Relaxed structures from a DFT study of Mo(HBr)(NH) adsorbed on Mo/N-terminated β-Mo2N(001)

They can include metastable forms and reference structures, such as a clean host or a free molecule. Learned potentials proposed many of the starting structures, and made any amorphous part.

A slab (BrH2Mo73N37), relaxed in rev-vdW-DF2 with the first 72 atoms held:
113
Lattice="12.0037 0 0 -3.0009 9.0027 0 0 0 27.5" pbc="T T F"
Mo 1.511 1.5 6
Mo 7.512 1.5 6
Mo -1.49 4.501 6
Mo 4.511 4.501 6
Mo 1.51 7.502 6
Mo 7.512 7.502 6
N 0.01 0 6.094
N 6.012 0 6.094
N 3.011 3.001 6.094
N 9.013 3.001 6.094
N 0.01 6.002 6.094
N 6.012 6.002 6.094
Mo 4.511 1.5 6.189
Mo 10.513 1.5 6.189
Mo 1.511 4.501 6.189
Mo 7.512 4.501 6.189
Mo -1.49 7.502 6.189
Mo 4.511 7.502 6.189
Mo 3.011 0 7.997
Mo 9.013 0 7.997
Mo 0.01 3.001 7.997
Mo 6.012 3.001 7.997
Mo 3.011 6.002 7.997
Mo 9.013 6.002 7.997
N 1.511 1.5 8.091
N 7.512 1.5 8.091
N -1.49 4.501 8.091
N 4.511 4.501 8.091
N 1.51 7.502 8.091
N 7.512 7.502 8.091
Mo 0.01 0 8.185
Mo 6.012 0 8.185
Mo 3.011 3.001 8.185
Mo 9.013 3.001 8.185
Mo 0.01 6.002 8.185
Mo 6.012 6.002 8.185
Mo 4.511 1.5 9.993
Mo 10.513 1.5 9.993
Mo 1.511 4.501 9.993
Mo 7.512 4.501 9.993
Mo -1.49 7.502 9.993
Mo 4.511 7.502 9.993
N 3.011 0 10.088
N 9.013 0 10.088
N 0.01 3.001 10.088
N 6.012 3.001 10.088
N 3.011 6.002 10.088
N 9.013 6.002 10.088
Mo 1.511 1.5 10.182
Mo 7.512 1.5 10.182
Mo -1.49 4.501 10.182
Mo 4.511 4.501 10.182
Mo 1.51 7.502 10.182
Mo 7.512 7.502 10.182
Mo 0.01 0 11.99
Mo 6.012 0 11.99
Mo 3.011 3.001 11.99
Mo 9.013 3.001 11.99
Mo 0.01 6.002 11.99
Mo 6.012 6.002 11.99
N 4.511 1.5 12.084
N 10.513 1.5 12.084
N 1.511 4.501 12.084
N 7.512 4.501 12.084
N -1.49 7.502 12.084
N 4.511 7.502 12.084
Mo 3.011 0 12.178
Mo 9.013 0 12.178
Mo 0.01 3.001 12.178
Mo 6.012 3.001 12.178
Mo 3.011 6.002 12.178
Mo 9.013 6.002 12.178
N 3.008 3.007 14.045
N 9.011 3.021 14.029
N 0.015 -0.001 14.055
N 6.013 0.008 14.052
Mo 1.508 1.509 14.072
Mo 7.523 1.51 14.135
N 0.015 5.998 14.067
N 5.993 6.018 14.054
Mo 10.525 1.536 14.234
Mo -1.482 4.47 14.173
Mo 4.497 4.498 14.164
Mo 7.494 4.534 14.245
Mo 4.433 7.444 14.226
Mo 1.529 7.486 14.163
Mo 7.555 7.512 14.153
Mo 4.512 1.503 14.253
Mo 1.527 4.517 14.264
Mo -1.522 7.491 14.271
Mo 3.084 3.035 16.046
Mo 6.014 3.004 15.979
Mo 3.004 5.996 15.986
Mo 6 6.016 16.044
Mo 8.996 6.011 16.008
Mo 0.037 8.975 15.967
Mo 5.999 8.997 16.038
Mo 11.921 0.089 16.142
N 1.64 1.48 16.133
Mo -0.024 2.847 16.094
Mo 9.079 3.071 16.117
Mo -0.014 6.02 16.057
Mo 2.947 8.994 16.05
N 7.431 1.504 16.246
N -1.46 4.559 16.348
N 7.521 7.444 16.328
N 4.529 4.54 16.356
N 1.513 7.463 16.356
N -0.299 1.43 17.826
Mo 9.774 1.453 17.816
H 0.414 1.479 18.56
Br 7.998 2.118 19.586
H 7.85 1.03 20.601

A slab (BrH2Mo73N37), relaxed in rev-vdW-DF2 with the first 72 atoms held:
113
Lattice="12.0037 0 0 -3.0009 9.0027 0 0 0 27.5" pbc="T T F"
Mo 1.511 1.5 6
Mo 7.512 1.5 6
Mo -1.49 4.501 6
Mo 4.511 4.501 6
Mo 1.51 7.502 6
Mo 7.512 7.502 6
N 0.01 0 6.094
N 6.012 0 6.094
N 3.011 3.001 6.094
N 9.013 3.001 6.094
N 0.01 6.002 6.094
N 6.012 6.002 6.094
Mo 4.511 1.5 6.189
Mo 10.513 1.5 6.189
Mo 1.511 4.501 6.189
Mo 7.512 4.501 6.189
Mo -1.49 7.502 6.189
Mo 4.511 7.502 6.189
Mo 3.011 0 7.997
Mo 9.013 0 7.997
Mo 0.01 3.001 7.997
Mo 6.012 3.001 7.997
Mo 3.011 6.002 7.997
Mo 9.013 6.002 7.997
N 1.511 1.5 8.091
N 7.512 1.5 8.091
N -1.49 4.501 8.091
N 4.511 4.501 8.091
N 1.51 7.502 8.091
N 7.512 7.502 8.091
Mo 0.01 0 8.185
Mo 6.012 0 8.185
Mo 3.011 3.001 8.185
Mo 9.013 3.001 8.185
Mo 0.01 6.002 8.185
Mo 6.012 6.002 8.185
Mo 4.511 1.5 9.993
Mo 10.513 1.5 9.993
Mo 1.511 4.501 9.993
Mo 7.512 4.501 9.993
Mo -1.49 7.502 9.993
Mo 4.511 7.502 9.993
N 3.011 0 10.088
N 9.013 0 10.088
N 0.01 3.001 10.088
N 6.012 3.001 10.088
N 3.011 6.002 10.088
N 9.013 6.002 10.088
Mo 1.511 1.5 10.182
Mo 7.512 1.5 10.182
Mo -1.49 4.501 10.182
Mo 4.511 4.501 10.182
Mo 1.51 7.502 10.182
Mo 7.512 7.502 10.182
Mo 0.01 0 11.99
Mo 6.012 0 11.99
Mo 3.011 3.001 11.99
Mo 9.013 3.001 11.99
Mo 0.01 6.002 11.99
Mo 6.012 6.002 11.99
N 4.511 1.5 12.084
N 10.513 1.5 12.084
N 1.511 4.501 12.084
N 7.512 4.501 12.084
N -1.49 7.502 12.084
N 4.511 7.502 12.084
Mo 3.011 0 12.178
Mo 9.013 0 12.178
Mo 0.01 3.001 12.178
Mo 6.012 3.001 12.178
Mo 3.011 6.002 12.178
Mo 9.013 6.002 12.178
N 0.007 0.007 14.045
N 6.01 0.021 14.028
N 2.992 3.017 14.055
N 9.017 2.997 14.067
N 0.011 6.01 14.052
N 6.016 6.002 14.056
Mo 1.522 7.513 14.135
Mo 7.51 7.511 14.071
Mo 1.496 1.497 14.164
Mo 4.493 1.534 14.245
Mo 7.521 1.47 14.173
Mo 1.431 4.443 14.226
Mo -1.472 4.486 14.163
Mo 4.554 4.511 14.153
Mo 4.524 7.538 14.234
Mo 10.53 1.516 14.264
Mo 7.481 4.49 14.271
Mo -1.489 7.505 14.253
Mo 0.083 0.034 16.046
Mo 3.013 0.003 15.979
Mo 0.003 2.995 15.986
Mo 3 3.014 16.044
Mo 5.995 3.01 16.008
Mo 2.997 5.995 16.038
Mo 9.039 5.975 15.967
Mo 6.078 0.07 16.116
Mo 8.989 3.018 16.057
Mo -0.054 5.993 16.05
Mo 5.918 6.09 16.141
N 7.641 7.482 16.132
Mo 5.978 8.849 16.094
N 1.429 7.507 16.246
N 7.542 1.558 16.348
N 4.519 4.444 16.328
N 1.528 1.539 16.356
N -1.488 4.462 16.356
N 5.702 7.431 17.825
Mo 3.771 7.455 17.817
H 6.416 7.48 18.558
Br 1.999 8.133 19.584
H 1.853 7.054 20.609

A slab (BrH2Mo73N37), relaxed in rev-vdW-DF2 with the first 72 atoms held:
113
Lattice="12.0037 0 0 -3.0009 9.0027 0 0 0 27.5" pbc="T T F"
Mo 1.511 1.5 6
Mo 7.512 1.5 6
Mo -1.49 4.501 6
Mo 4.511 4.501 6
Mo 1.51 7.502 6
Mo 7.512 7.502 6
N 0.01 0 6.094
N 6.012 0 6.094
N 3.011 3.001 6.094
N 9.013 3.001 6.094
N 0.01 6.002 6.094
N 6.012 6.002 6.094
Mo 4.511 1.5 6.189
Mo 10.513 1.5 6.189
Mo 1.511 4.501 6.189
Mo 7.512 4.501 6.189
Mo -1.49 7.502 6.189
Mo 4.511 7.502 6.189
Mo 3.011 0 7.997
Mo 9.013 0 7.997
Mo 0.01 3.001 7.997
Mo 6.012 3.001 7.997
Mo 3.011 6.002 7.997
Mo 9.013 6.002 7.997
N 1.511 1.5 8.091
N 7.512 1.5 8.091
N -1.49 4.501 8.091
N 4.511 4.501 8.091
N 1.51 7.502 8.091
N 7.512 7.502 8.091
Mo 0.01 0 8.185
Mo 6.012 0 8.185
Mo 3.011 3.001 8.185
Mo 9.013 3.001 8.185
Mo 0.01 6.002 8.185
Mo 6.012 6.002 8.185
Mo 4.511 1.5 9.993
Mo 10.513 1.5 9.993
Mo 1.511 4.501 9.993
Mo 7.512 4.501 9.993
Mo -1.49 7.502 9.993
Mo 4.511 7.502 9.993
N 3.011 0 10.088
N 9.013 0 10.088
N 0.01 3.001 10.088
N 6.012 3.001 10.088
N 3.011 6.002 10.088
N 9.013 6.002 10.088
Mo 1.511 1.5 10.182
Mo 7.512 1.5 10.182
Mo -1.49 4.501 10.182
Mo 4.511 4.501 10.182
Mo 1.51 7.502 10.182
Mo 7.512 7.502 10.182
Mo 0.01 0 11.99
Mo 6.012 0 11.99
Mo 3.011 3.001 11.99
Mo 9.013 3.001 11.99
Mo 0.01 6.002 11.99
Mo 6.012 6.002 11.99
N 4.511 1.5 12.084
N 10.513 1.5 12.084
N 1.511 4.501 12.084
N 7.512 4.501 12.084
N -1.49 7.502 12.084
N 4.511 7.502 12.084
Mo 3.011 0 12.178
Mo 9.013 0 12.178
Mo 0.01 3.001 12.178
Mo 6.012 3.001 12.178
Mo 3.011 6.002 12.178
Mo 9.013 6.002 12.178
N 8.999 2.999 14.036
N 5.99 6.021 14.042
N -2.987 9 14.049
N 6.008 0.005 14.069
Mo 1.528 1.436 14.14
N 3.016 3.001 14.057
Mo -1.485 4.483 14.128
N 0.015 5.993 14.051
Mo 7.497 7.522 14.091
Mo 7.547 1.486 14.181
Mo 10.466 1.472 14.233
Mo 4.519 4.505 14.163
Mo 7.503 4.529 14.239
Mo 1.582 4.576 14.223
Mo 1.519 7.488 14.163
Mo 4.496 1.498 14.265
Mo -1.495 7.516 14.261
Mo 4.484 7.491 14.264
Mo 3.031 0.003 15.999
Mo 0.04 3.005 16.026
Mo 5.996 3.007 15.993
Mo 5.984 5.941 16.037
Mo 3.017 6.006 15.99
Mo 9.021 5.973 15.963
Mo 0.014 6.05 16.047
Mo 5.994 0.007 16.063
Mo 9.157 0.058 16.101
Mo 11.92 0.077 16.139
Mo 2.989 3.016 16.05
Mo 8.909 2.956 16.11
N -1.483 4.544 16.247
N 7.506 7.393 16.163
N 1.583 1.458 16.305
N 7.43 1.479 16.353
N 4.481 4.486 16.353
N 1.533 7.491 16.352
N 10.641 0.347 17.848
Mo 10.603 2.271 17.794
H 7.518 8.637 18.574
Br -0.53 4.053 19.489
H 10.525 4.133 20.638

A slab (BrH2Mo73N37), relaxed in rev-vdW-DF2 with the first 72 atoms held:
113
Lattice="12.0037 0 0 -3.0009 9.0027 0 0 0 27.5" pbc="T T F"
Mo 1.511 1.5 6
Mo 7.512 1.5 6
Mo -1.49 4.501 6
Mo 4.511 4.501 6
Mo 1.51 7.502 6
Mo 7.512 7.502 6
N 0.01 0 6.094
N 6.012 0 6.094
N 3.011 3.001 6.094
N 9.013 3.001 6.094
N 0.01 6.002 6.094
N 6.012 6.002 6.094
Mo 4.511 1.5 6.189
Mo 10.513 1.5 6.189
Mo 1.511 4.501 6.189
Mo 7.512 4.501 6.189
Mo -1.49 7.502 6.189
Mo 4.511 7.502 6.189
Mo 3.011 0 7.997
Mo 9.013 0 7.997
Mo 0.01 3.001 7.997
Mo 6.012 3.001 7.997
Mo 3.011 6.002 7.997
Mo 9.013 6.002 7.997
N 1.511 1.5 8.091
N 7.512 1.5 8.091
N -1.49 4.501 8.091
N 4.511 4.501 8.091
N 1.51 7.502 8.091
N 7.512 7.502 8.091
Mo 0.01 0 8.185
Mo 6.012 0 8.185
Mo 3.011 3.001 8.185
Mo 9.013 3.001 8.185
Mo 0.01 6.002 8.185
Mo 6.012 6.002 8.185
Mo 4.511 1.5 9.993
Mo 10.513 1.5 9.993
Mo 1.511 4.501 9.993
Mo 7.512 4.501 9.993
Mo -1.49 7.502 9.993
Mo 4.511 7.502 9.993
N 3.011 0 10.088
N 9.013 0 10.088
N 0.01 3.001 10.088
N 6.012 3.001 10.088
N 3.011 6.002 10.088
N 9.013 6.002 10.088
Mo 1.511 1.5 10.182
Mo 7.512 1.5 10.182
Mo -1.49 4.501 10.182
Mo 4.511 4.501 10.182
Mo 1.51 7.502 10.182
Mo 7.512 7.502 10.182
Mo 0.01 0 11.99
Mo 6.012 0 11.99
Mo 3.011 3.001 11.99
Mo 9.013 3.001 11.99
Mo 0.01 6.002 11.99
Mo 6.012 6.002 11.99
N 4.511 1.5 12.084
N 10.513 1.5 12.084
N 1.511 4.501 12.084
N 7.512 4.501 12.084
N -1.49 7.502 12.084
N 4.511 7.502 12.084
Mo 3.011 0 12.178
Mo 9.013 0 12.178
Mo 0.01 3.001 12.178
Mo 6.012 3.001 12.178
Mo 3.011 6.002 12.178
Mo 9.013 6.002 12.178
N 5.996 0.011 14.034
N 2.995 3.025 14.048
N 9.025 2.984 14.053
Mo 4.527 4.512 14.146
N 0.008 6.005 14.052
N 6.025 5.995 14.066
Mo 1.51 7.529 14.128
Mo 7.531 7.469 14.131
N -2.986 9 14.055
Mo 1.496 1.511 14.155
Mo 4.507 1.528 14.247
Mo 7.487 1.488 14.153
Mo -1.478 4.494 14.157
Mo 4.497 7.505 14.233
Mo 10.55 1.527 14.252
Mo 1.469 4.469 14.255
Mo 7.52 4.486 14.253
Mo -1.493 7.496 14.259
Mo 3 0.005 15.978
Mo 0.013 3.003 15.987
Mo 3.027 2.957 16.037
Mo 6.023 3.015 15.99
Mo 9.015 3.015 16.045
Mo -0.015 5.987 16.047
Mo 9.014 5.995 15.99
Mo 6.036 8.968 16.048
Mo 0.042 0.005 16.052
Mo 3.024 6.011 16.09
Mo 5.944 6.103 16.1
Mo 3.084 8.935 16.126
N 1.504 1.519 16.344
N 7.517 1.547 16.294
N -1.484 4.484 16.345
N 4.527 4.464 16.276
N 1.431 7.531 16.256
N 7.581 7.488 16.271
Mo 4.436 7.71 17.816
N 3.328 6.208 18.131
H 3.388 5.357 18.706
Br 8.498 0.412 19.481
H 7.658 0.619 20.736
